Relaxed structures from a DFT study of these cases:
- an O vacancy with added NH near the interface of amorphous Al2O3 on amorphous InGaZnO4
- an O vacancy near the interface of amorphous Al2O3 on amorphous InGaZnO4

They can include metastable forms and reference structures, such as a clean host or a free molecule. Learned potentials proposed many of the starting structures, and made any amorphous part.

A periodic cell (Al52Ga20HIn20NO157Zn20, charge +1, net moment 1 μB), relaxed in r2SCAN:
271
Lattice="11 0 0 0 11 0 0 0 25.6374" pbc="T T T"
O 7.581 9.486 0.232
O 0.275 9.917 0.245
Ga 8.285 3.74 0.332
In 2.569 3.944 0.519
Zn 6.924 0.251 0.671
Zn 3.554 0.533 0.683
O 5.702 7.185 0.653
Ga 5.694 5.301 1.091
O 8.976 5.314 1.091
In 3.576 7.511 1.085
O 1.39 7.716 1.128
In 9.414 9.086 1.083
O 5.866 3.218 1.187
In 10.955 6.134 1.168
O 3.84 5.384 1.328
O 3.093 2.191 1.645
O 9.066 2.643 1.624
O 3.357 9.799 1.589
Zn 10.97 2.879 1.657
O 0.405 0.959 1.762
Zn 1.48 9.64 1.839
O 0.935 4.451 2.178
O 5.823 0.277 2.333
O 9.668 7.516 2.537
O 8.826 10.562 2.534
Ga 5.819 2.098 2.584
O 6.408 5.547 2.873
Zn 8.462 5.786 2.954
Ga 10.401 0.284 3.139
O 4.33 7.693 3.091
Ga 2.867 2.002 3.443
Zn 8.871 2.829 3.538
O 0.434 9.702 3.502
In 4.316 9.87 3.476
O 1.097 6.689 3.696
O 7.166 2.057 3.854
O 4.615 2.666 3.902
Zn 5.007 4.68 3.982
Ga 1.354 4.844 3.973
Ga 10.775 7.946 3.963
O 2.944 0.339 4.166
O 9.361 4.524 4.248
In 7.44 10.909 4.207
Zn 2.914 7.099 4.284
In 6.071 7.323 4.298
O 1.645 2.976 4.359
O 10.109 1.433 4.545
O 6.068 9.389 4.462
O 3.222 5.16 4.577
O 7.957 6.888 5.022
Zn 1.639 10.151 5.027
O 3.004 8.812 5.142
Ga 5.74 2.396 5.515
O 6.18 4.212 5.546
O 8.8 10.07 5.598
Zn 0.138 2.888 5.659
O 10.701 8.089 5.759
O 0.855 4.863 5.893
O 6.641 0.897 6.009
In 8.302 4.973 5.957
O 5.066 6.785 6.104
In 2.804 4.03 6.384
O 4.149 2.321 6.593
In 8.729 8.216 6.64
In 9.819 0.496 6.664
Zn 0.314 6.496 6.723
O 0.897 10.718 6.735
In 3.919 8.256 6.949
Zn 2.761 0.878 7.078
O 9.748 2.596 7.074
O 1.527 2.51 7.19
Zn 5.669 5.336 7.318
O 4.188 10.348 7.345
O 9.434 6.24 7.376
O 1.798 7.612 7.595
In 6.396 10.793 7.72
O 7.453 4.384 7.789
O 7.025 8.773 7.78
Ga 0.846 9.222 7.851
O 3.998 4.489 8.094
O 8.452 0.376 8.326
In 8.078 2.526 8.526
O 10.137 8.893 8.47
O 6.046 1.862 8.644
Ga 4.373 2.66 8.558
In 0.257 3.04 8.778
Zn 8.546 5.488 8.999
O 3.321 1.117 9.102
O 4.196 8.255 9.088
O 5.928 6.074 9.193
Ga 3.869 10.15 9.242
O 1.944 9.704 9.338
O 10.954 1.064 9.403
Zn 2.213 7.54 9.572
In 6.324 8.097 9.621
O 9.479 3.821 9.669
O 5.675 10.355 9.874
Zn 1.644 0.505 10.03
Ga 9.969 7.881 10.033
O 1.663 3.881 10.073
Ga 4.615 5.244 10.151
O 8.299 7.034 10.189
In 9.375 0.118 10.317
O 4.489 3.377 10.417
O 0.447 6.874 10.365
Zn 6.031 1.303 10.531
O 7.956 1.672 10.622
O 3.142 6.312 10.76
Ga 2.853 2.997 11.248
O 9.721 9.297 11.233
In 1.151 5.295 11.614
O 2.172 1.359 11.665
In 9.184 2.952 11.687
O 3.421 9.316 11.754
O 5.425 5.882 11.88
Zn 7.505 6.293 11.915
Ga 4.225 7.468 11.892
O 5.929 8.407 11.959
O 5.25 1.148 12.251
O 0.03 3.498 12.346
Zn 5.098 10.253 12.254
O 10.06 0.877 12.355
O 8.175 4.601 12.458
O 2.765 4.106 12.73
Ga 0.822 1.186 12.869
Ga 9.807 8.889 13.03
O 8.332 7.709 13.208
Ga 2.311 9.107 13.243
Zn 4.409 4.915 13.288
O 0.564 8.262 13.357
O 3.288 7.332 13.451
Ga 6.051 1.994 13.619
O 0.371 5.606 13.566
O 7.927 2.191 13.75
Ga 6.723 8.4 13.754
O 1.523 10.735 13.812
N 5.899 3.853 13.927
O 6.356 10.164 14.035
Al 0.036 3.943 14.113
Al 7.831 4.106 14.11
O 0.432 2.121 14.415
O 9.518 9.924 14.526
H 3.185 3.187 14.604
Al 0.618 6.967 14.573
In 9.391 1.018 14.706
O 9.431 3.859 14.987
O 7.503 5.634 15.048
O 3.104 9.238 15.045
O 5.742 7.595 15.204
O 5.453 1.415 15.343
O 4.12 5.708 15.32
Al 3.632 7.516 15.274
O 3.282 3.326 15.564
O 1.961 6.754 15.644
O 10.236 7.258 15.619
Al 1.934 10.451 15.564
Al 6.282 10.873 15.641
O 0.923 4.154 15.762
Al 5.834 5.732 15.755
Al 2.503 5.052 15.979
Al 9.828 8.997 16.035
Al 1.099 2.372 16.128
Al 8.691 6.498 16.052
O 7.908 0.302 16.228
O 2.2 1.035 16.24
O 0.452 9.729 16.339
Al 4.753 2.678 16.379
O 8.19 8.24 16.357
O 10.398 1.881 16.649
O 5.754 4.11 16.669
Al 9.546 3.49 16.793
O 5.545 9.734 16.76
Al 6.511 8.197 16.936
O 8.876 5.157 17.239
O 3.926 7.678 17.245
O 7.927 2.827 17.345
O 6.593 6.364 17.389
O 2.735 10.21 17.644
Al 7.184 4.425 17.67
Al 7.875 1.126 17.801
O 2.507 5.177 17.758
Al 4.181 9.322 17.812
O 4.278 1.978 17.889
O 1.503 2.611 18.002
Al 2.615 1.074 18.115
Al 0.984 9.616 18.05
Al 2.717 6.861 18.285
O 10.284 3.543 18.513
O 1.373 7.965 18.497
O 10.192 9.123 18.545
O 6.436 0.517 18.617
Al 10.834 1.802 18.685
Al 1.159 4.318 18.654
O 6.729 8.5 18.709
O 0.867 0.24 18.809
O 9.277 0.83 18.823
O 0.123 5.767 18.848
Al 9.449 5.087 19.231
Al 7.192 6.809 19.191
O 8.942 6.867 19.329
Al 10.707 7.464 19.253
O 7.441 4.79 19.373
Al 5.103 1.532 19.461
O 4.523 9.354 19.606
Al 9.457 10.291 19.671
O 3.331 0.92 19.846
Al 6.351 9.965 19.796
O 3.429 6.726 19.904
O 1.88 4.244 20.331
O 0.444 1.939 20.442
O 5.977 2.818 20.438
O 5.918 6.41 20.37
O 7.966 10.161 20.508
Al 0.96 0.212 20.719
Al 4.804 7.777 20.729
Al 6.129 4.642 20.82
O 2.063 9.78 20.832
O 5.544 0.37 20.86
O 9.773 4.734 20.946
Al 3.748 10.509 20.927
O 0.121 7.491 20.978
Al 2.939 5.489 21.06
O 10.435 10.379 21.085
O 6.16 8.801 21.443
Al 1.293 3.012 21.491
O 4.361 4.581 21.636
Al 6.586 1.672 21.823
Al 0.048 5.808 21.83
Al 1.657 8.192 21.777
O 3.587 8.225 22.002
Al 7.562 9.616 22.143
O 8.258 2.352 22.248
O 1.813 6.284 22.157
O 7.182 4.87 22.312
Al 8.869 4.213 22.401
O 0.992 0.49 22.525
O 2.688 2.467 22.501
O 0.427 3.989 22.643
O 3.853 10.938 22.744
Al 4.131 3.388 22.935
Al 10.593 10.256 22.881
O 6.956 0.108 22.989
O 9.041 9.086 22.987
O 5.604 2.424 23.123
O 9.771 5.964 23.088
Al 2.461 0.862 23.313
O 0.756 8.872 23.272
O 5.012 6.428 23.598
Al 4.138 7.9 23.635
Al 6.571 5.764 23.729
Al 5.33 10.827 23.739
Al 9.264 7.479 23.78
Al 8.711 1.743 23.874
O 9.994 0.538 24.185
O 9.31 3.552 24.205
O 7.567 7.175 24.2
O 5.358 9.12 24.242
Al 0.099 3.932 24.345
O 4.051 3.479 24.7
O 2.823 8.052 24.763
O 2.143 0.535 24.971
Al 5.71 2.653 25.027
Al 1.04 8.4 25.017
O 6.686 4.606 25.105
O 5.188 0.816 25.217
O 7.5 1.954 25.174
O 0.999 5.149 25.215
O 10.262 7.673 25.235
Al 6.556 8.234 25.216
O 0.571 2.572 25.358
Al 0.44 0.744 25.524

A periodic cell (Al52Ga20HIn20NO157Zn20, charge +1, net moment 1 μB), relaxed in r2SCAN:
271
Lattice="11 0 0 0 11 0 0 0 25.6374" pbc="T T T"
O 7.574 9.479 0.24
O 0.284 9.916 0.249
Ga 8.3 3.75 0.32
In 2.573 3.949 0.503
Zn 6.968 0.259 0.711
Zn 3.561 0.545 0.703
O 5.694 7.182 0.655
Ga 5.693 5.299 1.071
O 8.961 5.331 1.097
In 3.572 7.509 1.101
In 9.414 9.093 1.056
O 5.851 3.238 1.18
In 10.944 6.145 1.186
O 1.39 7.721 1.161
O 3.84 5.377 1.345
O 9.091 2.664 1.617
O 3.333 9.831 1.629
O 3.092 2.209 1.664
Zn 10.994 2.9 1.654
O 0.414 0.974 1.753
Zn 1.458 9.649 1.855
O 0.923 4.485 2.199
O 5.819 0.299 2.375
O 8.77 10.625 2.444
O 9.633 7.552 2.545
Ga 5.769 2.133 2.578
O 6.385 5.569 2.861
Zn 8.435 5.825 2.945
Ga 10.344 0.317 3.077
O 4.274 7.708 3.102
Ga 2.825 2.037 3.455
Zn 8.84 2.896 3.506
O 0.374 9.743 3.504
In 4.242 9.893 3.524
O 1.03 6.724 3.747
O 7.137 2.13 3.83
O 4.576 2.705 3.902
Zn 4.944 4.72 3.935
Ga 1.31 4.881 3.995
Ga 10.716 7.995 3.985
In 7.346 10.941 4.112
O 2.9 0.393 4.228
O 9.361 4.568 4.251
Zn 2.858 7.124 4.293
In 6.022 7.34 4.264
O 1.602 3.015 4.364
O 10.081 1.477 4.48
O 6.001 9.405 4.488
O 3.177 5.191 4.588
O 7.913 6.909 4.981
Zn 1.564 10.207 5.043
O 2.918 8.851 5.132
O 8.734 10.062 5.444
Ga 5.729 2.465 5.486
O 6.147 4.286 5.504
Zn 0.126 2.942 5.662
O 10.631 8.148 5.79
O 6.6 0.935 5.946
O 0.835 4.911 5.942
In 8.274 5.009 5.94
O 5.009 6.852 6.074
In 9.74 0.539 6.445
In 2.785 4.081 6.42
O 4.17 2.387 6.609
In 8.626 8.246 6.561
Zn 0.26 6.551 6.744
O 0.783 10.764 6.737
In 3.853 8.307 6.927
Zn 2.769 0.957 7.046
O 9.753 2.608 7.042
O 1.516 2.514 7.169
Zn 5.635 5.392 7.261
O 4.126 10.424 7.281
O 9.362 6.325 7.383
O 1.719 7.704 7.618
In 6.343 10.827 7.641
O 7.421 4.387 7.743
O 7.024 8.829 7.782
Ga 0.791 9.31 7.89
O 8.429 0.415 8.122
O 4.006 4.546 8.083
In 8.076 2.54 8.483
Ga 4.421 2.716 8.564
O 6.073 1.862 8.663
O 10.101 9.085 8.652
In 0.232 3.044 8.763
Zn 8.446 5.532 8.984
O 4.162 8.351 9.04
O 3.318 1.184 9.13
O 5.944 6.15 9.095
Ga 3.859 10.257 9.178
O 1.936 9.802 9.347
O 9.408 3.828 9.61
Zn 2.246 7.663 9.587
In 6.283 8.149 9.634
O 10.899 1.197 9.695
O 5.68 10.372 9.783
In 9.348 10.891 9.948
O 1.704 3.888 9.952
Zn 1.624 0.549 10.123
Ga 4.667 5.315 10.143
Ga 9.96 7.908 10.134
O 8.302 7.068 10.219
O 4.547 3.434 10.378
O 0.479 6.962 10.359
Zn 6.119 1.214 10.549
O 8.066 1.47 10.596
O 3.185 6.408 10.727
Ga 2.885 2.997 11.151
O 9.749 9.368 11.324
In 1.23 5.365 11.5
In 9.243 2.849 11.598
O 2.174 1.405 11.731
O 5.522 5.984 11.755
Zn 7.511 6.263 11.926
O 3.356 9.263 11.902
Ga 4.266 7.472 11.952
O 5.901 8.521 11.989
O 10.964 3.737 12.149
O 5.274 1.131 12.241
O 8.1 4.479 12.404
Zn 5.002 10.274 12.412
O 2.765 4.224 12.491
H 5.771 4.117 12.554
O 10.101 1.213 12.878
Ga 0.953 1.31 13.1
Ga 9.778 8.893 13.108
O 8.299 7.694 13.225
Ga 2.21 9.181 13.322
O 0.561 8.253 13.427
N 5.455 3.864 13.496
O 3.459 7.103 13.549
Zn 3.965 5.136 13.585
O 0.692 5.612 13.626
Ga 5.874 2.025 13.699
Ga 6.7 8.428 13.784
Al 0.138 3.998 13.888
O 7.688 2.32 14.031
O 1.496 10.785 13.967
Al 8.044 4.081 14.101
O 6.273 10.181 14.107
O 1.105 2.626 14.346
O 9.493 9.91 14.587
Al 0.663 6.957 14.67
In 9.289 1.045 14.848
O 9.635 3.915 14.844
O 7.45 5.494 15.022
O 3.071 9.169 15.035
O 5.765 7.583 15.248
O 5.302 1.45 15.39
Al 3.664 7.487 15.379
O 4.134 5.692 15.544
O 10.198 7.205 15.591
Al 1.97 10.418 15.711
Al 6.19 10.931 15.698
O 1.983 6.755 15.77
O 3.089 3.416 15.897
Al 5.848 5.699 15.882
Al 1.428 2.523 16.127
Al 8.636 6.464 16.068
Al 9.837 8.952 16.057
Al 2.473 5.054 16.228
O 7.84 0.26 16.26
O 2.277 1 16.328
O 10.57 1.877 16.407
O 0.736 4.263 16.403
O 8.198 8.225 16.361
O 0.468 9.642 16.396
Al 4.59 2.731 16.466
Al 9.921 3.582 16.706
O 5.82 4.036 16.691
O 5.523 9.747 16.806
Al 6.528 8.226 16.951
O 8.133 2.749 17.228
O 8.934 5.104 17.182
O 3.969 7.681 17.329
O 6.683 6.38 17.367
Al 7.325 4.239 17.62
O 2.728 10.133 17.665
Al 7.926 1.115 17.812
Al 4.209 9.317 17.898
O 4.309 1.915 17.977
O 2.603 5.225 17.974
O 1.549 2.531 18.136
Al 0.976 9.558 18.118
Al 2.638 1.03 18.191
Al 2.774 6.895 18.414
O 10.304 3.468 18.555
Al 1.146 4.306 18.588
O 1.387 7.931 18.6
O 10.193 9.066 18.595
O 6.5 0.51 18.672
O 6.761 8.489 18.725
O 9.357 0.782 18.781
Al 10.911 1.776 18.756
O 0.893 0.177 18.876
O 0.098 5.731 18.872
Al 7.211 6.766 19.157
O 7.471 4.696 19.324
Al 9.46 5.016 19.255
Al 10.698 7.408 19.302
O 8.941 6.803 19.355
Al 5.129 1.476 19.517
O 4.57 9.326 19.666
Al 9.494 10.272 19.696
Al 6.399 9.945 19.829
O 3.358 0.831 19.918
O 3.477 6.76 20.022
O 1.843 4.257 20.357
O 5.961 6.362 20.351
O 0.452 1.883 20.521
O 6 2.775 20.477
O 8.007 10.165 20.546
Al 0.99 0.166 20.772
Al 6.158 4.597 20.797
Al 4.873 7.739 20.801
O 5.591 0.323 20.917
O 2.066 9.724 20.871
O 9.781 4.689 20.978
O 0.12 7.439 21.026
Al 3.763 10.415 21.006
Al 2.949 5.455 21.079
O 10.454 10.346 21.125
Al 1.308 3.009 21.497
O 6.236 8.749 21.483
O 4.382 4.547 21.636
Al 6.611 1.64 21.847
Al 1.671 8.151 21.802
Al 0.08 5.758 21.852
O 3.643 8.299 22.04
O 1.857 6.279 22.198
Al 7.607 9.606 22.176
O 8.272 2.33 22.272
O 7.192 4.846 22.309
Al 8.87 4.182 22.416
O 2.698 2.445 22.511
O 1.02 0.427 22.582
O 0.467 3.985 22.67
O 3.882 10.937 22.798
Al 4.149 3.357 22.929
Al 10.618 10.222 22.914
O 7.005 0.095 23.046
O 9.072 9.068 23.031
O 5.616 2.385 23.148
O 9.799 5.923 23.125
Al 2.483 0.855 23.34
O 0.769 8.828 23.301
O 5.031 6.446 23.575
Al 6.582 5.759 23.71
Al 4.155 7.918 23.663
Al 9.289 7.447 23.791
Al 5.363 10.834 23.78
Al 8.71 1.712 23.893
O 10.007 0.53 24.215
O 9.32 3.535 24.221
O 7.585 7.158 24.211
O 5.371 9.126 24.276
Al 0.101 3.951 24.356
O 4.062 3.479 24.696
O 2.839 8.046 24.796
O 2.16 0.548 25.001
Al 5.72 2.649 25.034
Al 1.052 8.385 25.038
O 6.692 4.605 25.095
O 7.51 1.956 25.202
O 0.999 5.165 25.237
Al 6.567 8.22 25.219
O 5.21 0.816 25.265
O 10.271 7.659 25.258
O 0.597 2.59 25.364
Al 0.451 0.753 25.519

A periodic cell (Al52Ga20HIn20NO157Zn20, charge +2), relaxed in r2SCAN:
271
Lattice="11 0 0 0 11 0 0 0 25.6374" pbc="T T T"
O 7.567 9.475 0.225
O 0.266 9.906 0.244
Ga 8.282 3.745 0.313
In 2.57 3.941 0.498
Zn 6.929 0.248 0.645
O 5.684 7.181 0.641
Zn 3.544 0.517 0.669
Ga 5.688 5.299 1.075
O 8.962 5.316 1.095
In 3.566 7.502 1.079
O 1.379 7.706 1.133
In 9.402 9.068 1.056
O 5.853 3.223 1.165
In 10.942 6.13 1.165
O 3.834 5.376 1.327
O 3.095 2.183 1.629
O 9.081 2.644 1.594
Zn 10.982 2.884 1.632
O 3.342 9.79 1.59
O 0.421 0.963 1.744
Zn 1.464 9.625 1.837
O 0.93 4.458 2.18
O 5.826 0.256 2.335
Ga 5.791 2.092 2.546
O 9.643 7.525 2.545
O 8.815 10.572 2.482
O 6.4 5.555 2.864
Zn 8.452 5.795 2.952
Ga 10.389 0.287 3.085
O 4.312 7.691 3.099
Ga 2.851 1.994 3.422
Zn 8.842 2.863 3.49
O 0.412 9.71 3.507
In 4.3 9.867 3.47
O 1.056 6.706 3.718
O 7.156 2.064 3.792
O 4.6 2.668 3.872
Zn 4.999 4.676 3.959
Ga 1.359 4.862 3.961
Ga 10.733 7.966 3.981
In 7.397 10.891 4.109
O 2.926 0.334 4.158
O 9.348 4.522 4.264
Zn 2.87 7.121 4.26
In 6.042 7.306 4.308
O 1.666 2.994 4.362
O 10.115 1.442 4.492
O 6.03 9.378 4.499
O 3.226 5.194 4.565
O 7.943 6.89 5.012
Zn 1.624 10.155 5.026
O 2.988 8.811 5.165
Ga 5.741 2.391 5.459
O 6.18 4.2 5.524
O 8.749 10.019 5.515
Zn 0.11 2.945 5.624
O 10.68 8.112 5.791
O 6.663 0.896 5.919
O 0.856 4.868 5.884
In 8.246 4.973 5.95
O 5.164 6.801 6.204
In 2.812 3.983 6.327
In 9.804 0.499 6.466
O 4.159 2.242 6.546
In 8.682 8.2 6.616
Zn 0.29 6.49 6.699
O 0.882 10.704 6.75
In 3.924 8.246 6.937
O 9.745 2.575 7.041
Zn 2.736 0.879 7.073
O 1.502 2.48 7.14
Zn 5.654 5.329 7.437
O 9.405 6.265 7.378
O 4.25 10.335 7.355
O 1.786 7.597 7.615
In 6.394 10.775 7.59
O 7.428 4.394 7.808
O 7.074 8.803 7.906
Ga 0.883 9.226 7.897
O 4.006 4.435 7.983
O 8.455 0.367 8.129
In 8.092 2.509 8.487
Ga 4.412 2.643 8.486
O 6.077 1.765 8.606
O 10.189 9.007 8.633
In 0.26 3.002 8.74
Zn 8.559 5.487 9.019
O 3.308 1.132 9.086
O 4.203 8.239 9.071
Ga 3.884 10.175 9.229
O 1.998 9.729 9.353
O 6.032 5.983 9.462
Zn 2.376 7.348 9.508
O 9.474 3.786 9.632
O 10.914 1.15 9.659
In 6.297 8.057 9.696
O 1.7 3.829 9.996
In 9.352 10.871 9.955
Zn 1.625 0.478 10.08
Ga 10.117 7.875 10.142
O 5.566 10.301 10.125
O 8.448 7.051 10.216
O 4.557 3.291 10.34
O 0.618 6.863 10.401
Zn 6.102 1.27 10.521
O 8.061 1.486 10.567
Ga 4.877 5.093 10.551
O 3.415 6.289 10.84
Ga 2.907 2.899 11.145
O 9.858 9.366 11.293
In 9.271 2.82 11.633
In 1.172 5.184 11.58
O 2.174 1.317 11.704
Zn 7.803 6.284 11.944
O 5.883 8.032 11.926
O 3.353 9.353 11.941
Ga 4.07 7.613 11.959
O 5.16 1.312 12.177
O 5.866 5.201 12.234
O 0.088 3.465 12.333
Zn 5.017 10.403 12.256
O 8.511 4.607 12.416
O 2.824 4.132 12.508
O 10.051 1.075 12.803
Ga 0.875 1.398 13
Ga 9.789 9.008 13.1
O 8.328 7.808 13.173
Ga 2.14 9.321 13.321
O 0.556 8.303 13.392
Ga 5.835 2.357 13.473
N 5.836 4.325 13.518
Zn 3.976 5.109 13.617
O 0.539 5.603 13.6
O 3.465 7.062 13.553
Ga 6.654 8.355 13.688
O 7.671 2.343 13.779
O 6.195 10.127 13.893
Al 7.908 4.166 13.998
O 1.448 10.882 13.973
Al 0.107 3.982 14.108
O 1.151 2.551 14.396
Al 0.615 6.991 14.606
O 9.476 9.96 14.615
In 9.171 1.086 14.729
H 2.779 2.997 14.836
O 9.493 3.758 14.878
O 7.583 5.645 14.989
O 3.038 9.207 14.998
O 5.281 1.53 15.156
O 5.751 7.581 15.177
Al 3.624 7.515 15.358
Al 6.113 10.956 15.472
O 3.211 3.442 15.606
O 4.099 5.731 15.592
O 10.212 7.268 15.611
Al 5.875 5.704 15.663
O 1.936 6.785 15.701
Al 1.962 10.476 15.695
O 7.712 0.368 16.135
O 0.748 4.248 16.089
Al 2.413 5.1 16.139
Al 8.663 6.53 16.101
Al 9.838 9.004 16.083
Al 1.155 2.425 16.192
O 2.269 1.08 16.307
O 10.444 1.851 16.439
Al 4.693 2.71 16.355
O 8.19 8.276 16.381
O 0.473 9.706 16.381
O 5.852 4.046 16.504
Al 9.688 3.519 16.717
O 5.491 9.783 16.66
Al 6.49 8.236 16.873
O 8.916 5.13 17.188
O 8.026 2.801 17.278
O 6.647 6.357 17.303
O 3.925 7.728 17.281
Al 7.241 4.365 17.58
O 2.731 10.198 17.621
Al 7.842 1.12 17.746
Al 4.215 9.364 17.832
O 4.309 2.007 17.89
O 2.517 5.209 17.886
O 1.494 2.59 18.065
Al 0.981 9.595 18.093
Al 2.632 1.088 18.151
Al 2.744 6.899 18.352
O 10.278 3.493 18.504
O 1.367 7.954 18.55
O 10.178 9.099 18.534
O 6.434 0.505 18.614
O 9.286 0.786 18.725
Al 10.836 1.786 18.747
Al 1.117 4.324 18.66
O 6.659 8.502 18.654
O 0.87 0.225 18.837
O 0.072 5.752 18.847
Al 7.158 6.795 19.114
Al 9.41 5.06 19.211
O 7.423 4.756 19.296
O 8.903 6.854 19.29
Al 10.675 7.441 19.26
Al 5.122 1.529 19.464
O 4.515 9.367 19.619
Al 9.449 10.279 19.65
O 3.356 0.912 19.842
Al 6.344 9.959 19.795
O 3.44 6.744 19.958
O 1.838 4.25 20.349
O 5.922 6.397 20.33
O 5.991 2.808 20.438
O 0.418 1.917 20.481
O 7.963 10.146 20.488
Al 0.943 0.191 20.744
Al 6.131 4.632 20.786
Al 4.816 7.764 20.753
O 2.054 9.776 20.831
O 5.556 0.364 20.867
O 9.748 4.722 20.93
Al 3.746 10.495 20.94
O 0.095 7.479 20.982
Al 2.927 5.476 21.07
O 10.412 10.371 21.081
O 6.171 8.785 21.434
Al 1.275 3.011 21.502
O 4.355 4.562 21.617
Al 6.591 1.664 21.821
Al 0.034 5.794 21.819
Al 1.648 8.18 21.776
O 3.586 8.257 22.009
Al 7.566 9.61 22.133
O 8.259 2.344 22.247
O 1.803 6.286 22.16
O 7.171 4.861 22.289
Al 8.859 4.207 22.394
O 0.98 0.464 22.541
O 2.671 2.458 22.5
O 0.403 3.99 22.642
O 3.852 10.946 22.745
Al 4.127 3.372 22.916
Al 10.577 10.238 22.883
O 6.964 0.099 22.991
O 9.037 9.075 22.985
O 5.597 2.406 23.117
O 9.755 5.946 23.08
Al 2.452 0.854 23.314
O 0.745 8.857 23.27
O 5.005 6.435 23.564
Al 4.127 7.906 23.635
Al 6.56 5.76 23.704
Al 5.331 10.829 23.734
Al 9.255 7.463 23.769
Al 8.705 1.733 23.872
O 9.984 0.526 24.189
O 9.301 3.546 24.208
O 7.557 7.168 24.19
O 5.348 9.123 24.239
Al 0.087 3.932 24.343
O 4.048 3.479 24.681
O 2.813 8.042 24.766
O 2.137 0.518 24.968
Al 5.704 2.651 25.012
Al 1.031 8.388 25.012
O 6.681 4.607 25.088
O 5.184 0.812 25.219
O 7.49 1.95 25.17
O 0.989 5.145 25.217
O 10.253 7.657 25.228
Al 6.544 8.226 25.202
O 0.577 2.566 25.34
Al 0.434 0.735 25.508
